Relaxed crystal structures

YPtGe (Imm2), relaxed in r2SCAN:
{"group": "Imm2", "cell": {"a": 4.365, "b": 21.181, "c": 7.555}, "sites": [["Y", "2a", 0, 0, 0.704], ["Y", "4d", 0, 0.1662, 0.7919], ["Y", "4d", 0, 0.3316, 0.7094], ["Y", "2b", 0, 0.5, 0.789], ["Pt", "4d", 0, 0.0725, 0.0782], ["Pt", "4d", 0, 0.237, 0.4181], ["Pt", "4d", 0, 0.3976, 0.0816], ["Ge", "4d", 0, 0.0968, 0.4086], ["Ge", "4d", 0, 0.2703, 0.0888], ["Ge", "4d", 0, 0.4357, 0.4082]]}
